Relaxed structures from a DFT study of these cases:
- Sr2TiO4 (I4/mmm)
- Ruddlesden-Popper Sr2TiO4; stress-free
- perovskite SrTiO3; stress-free
- rock-salt SrO; stress-free

They can include metastable forms, forms that only their symmetry keeps from distorting, and reference structures, such as a clean host or a free molecule. Many lattices were held, and may come from another functional. Learned potentials proposed many of the starting structures, and made any amorphous part.

A crystal, started in the Ruddlesden–Popper n = 1 structure (Sr2TiO4), relaxed in PBEsol with the lattice free:
{"group": "I4/mmm", "cell": {"a": 3.872, "c": 12.498}, "sites": [["O", "4c", 0, 0.5, 0], ["O", "4e", 0, 0, 0.1585], ["Sr", "4e", 0, 0, 0.3548], ["Ti", "2a", 0, 0, 0]]}

A crystal, started in the Ruddlesden–Popper n = 1 structure (Sr2TiO4), relaxed in r2SCAN+rVV10 with the lattice free:
{"group": "I4/mmm", "cell": {"a": 3.876, "c": 12.556}, "sites": [["O", "4c", 0, 0.5, 0], ["O", "4e", 0, 0, 0.1581], ["Sr", "4e", 0, 0, 0.3546], ["Ti", "2a", 0, 0, 0]]}

A crystal, started in the Ruddlesden–Popper n = 1 structure (Sr2TiO4), relaxed in LDA with the lattice free:
{"group": "I4/mmm", "cell": {"a": 3.834, "c": 12.378}, "sites": [["O", "4c", 0, 0.5, 0], ["O", "4e", 0, 0, 0.1589], ["Sr", "4e", 0, 0, 0.3548], ["Ti", "2a", 0, 0, 0]]}
